Relaxed structures: Si/Si0.3125Ge0.5625Sn0.125 on Si0.6875Ge0.3125(001)

Each layer is strained to the substrate's lattice, and an alloy is one quasirandom cell.

Bulk Si0.3125Ge0.5625Sn0.125, strained in its (001) plane (18 Ge, 10 Si and 4 Sn atoms), relaxed in r2SCAN+rVV10:
32
Lattice="7.7782 0 0 0 7.7782 0 0 0 11.6532" pbc="T T T"
Sn 3.788 3.909 0.615
Ge 0.116 4.028 0.722
Ge 3.894 7.735 0.733
Si 7.762 7.67 0.829
Ge 1.93 7.748 2.171
Si 5.839 7.74 2.186
Si 1.89 3.923 2.267
Sn 5.893 3.908 2.282
Ge 1.928 1.934 3.602
Ge 5.839 1.798 3.71
Ge 1.917 5.847 3.658
Ge 5.849 5.967 3.771
Ge 0.03 1.892 5.116
Ge 3.851 1.878 5.119
Si 0.033 5.874 5.108
Ge 3.844 5.893 5.115
Ge 0.086 3.92 6.467
Ge 3.808 3.906 6.475
Ge 0.029 7.735 6.567
Si 3.863 7.75 6.579
Ge 1.953 3.927 8.034
Sn 5.834 3.948 8.026
Ge 5.819 7.714 7.97
Ge 1.963 7.754 7.995
Si 1.998 1.913 9.337
Ge 5.773 1.832 9.436
Si 1.936 5.89 9.476
Si 5.864 5.95 9.578
Ge 3.828 1.811 10.819
Si 3.872 5.956 10.81
Sn 0.051 1.899 10.949
Si 0.038 5.916 10.931

A superlattice of the two layers (28 Ge, 62 Si and 6 Sn atoms), relaxed in r2SCAN:
96
Lattice="7.7782 0 0 0 7.7782 0 0 0 33.6183" pbc="T T T"
Si 7.763 3.906 0.637
Si 3.856 0.015 0.704
Si 3.894 3.872 0.66
Si 0.026 7.753 0.709
Si 5.829 0.002 2.01
Si 1.935 3.885 1.989
Si 5.835 3.884 2.004
Si 1.942 0.002 2.062
Si 5.838 1.944 3.356
Si 1.935 1.959 3.369
Si 1.945 5.817 3.364
Si 5.828 5.832 3.351
Si 3.889 1.949 4.697
Si 7.773 1.948 4.712
Si 3.89 5.827 4.703
Si 7.773 5.829 4.701
Si 3.888 0 6.041
Si 3.892 3.887 6.043
Si -0.001 7.775 6.049
Si 7.774 3.891 6.052
Si 1.95 3.889 7.385
Si 5.828 3.889 7.386
Si 1.947 7.777 7.392
Si 5.83 7.777 7.393
Si 1.951 1.949 8.733
Si 5.83 1.952 8.731
Si 1.952 5.828 8.734
Si 5.829 5.825 8.732
Si 0 1.958 10.063
Si 3.893 1.95 10.087
Si 0 5.819 10.063
Si 3.893 5.828 10.088
Si 3.901 0 11.421
Si 7.771 0 11.368
Si 0.007 3.888 11.435
Si 3.889 3.889 11.449
Si 5.866 -0.001 12.749
Si 1.92 7.777 12.704
Si 1.942 3.888 12.804
Si 5.844 3.889 12.786
Si 1.929 1.89 14.095
Si 5.862 1.929 14.114
Si 5.865 5.849 14.116
Si 1.926 5.886 14.095
Si 3.889 1.83 15.389
Si 3.887 5.945 15.384
Si 0.016 1.905 15.49
Si 0.017 5.875 15.499
Ge 0.106 3.884 16.836
Sn 3.784 3.891 16.822
Si 7.746 0.007 16.897
Ge 3.936 7.773 16.903
Ge 1.916 0.005 18.274
Si 5.872 0 18.342
Si 1.857 3.887 18.423
Sn 5.914 3.888 18.447
Ge 1.926 1.922 19.773
Ge 1.886 5.859 19.756
Ge 5.839 1.802 19.896
Ge 5.879 5.976 19.895
Ge 3.839 5.901 21.211
Ge 0.033 1.889 21.287
Ge 3.847 1.877 21.284
Si 0.039 5.883 21.257
Ge 0.089 3.928 22.619
Ge 3.807 3.926 22.608
Ge 0.031 7.732 22.729
Si 3.861 7.737 22.717
Ge 1.971 7.748 24.145
Ge 5.812 7.707 24.117
Ge 1.959 3.932 24.179
Sn 5.829 3.953 24.173
Si 2.001 1.913 25.48
Ge 5.766 1.829 25.582
Si 1.938 5.889 25.626
Si 5.858 5.952 25.732
Ge 3.821 1.809 26.973
Si 3.867 5.956 26.965
Sn 0.052 1.894 27.094
Si 0.04 5.922 27.072
Sn 3.786 3.911 28.422
Ge 0.115 4.034 28.506
Ge 3.88 7.731 28.545
Si 7.772 7.664 28.636
Ge 1.927 7.737 30.012
Si 5.837 7.733 29.974
Si 1.878 3.932 30.061
Sn 5.901 3.914 30.073
Ge 1.911 1.959 31.404
Ge 5.848 1.794 31.479
Ge 1.914 5.821 31.503
Ge 5.846 5.97 31.567
Ge 0.01 1.901 32.92
Ge 3.863 1.923 32.875
Si 0.006 5.867 32.94
Ge 3.866 5.853 32.949
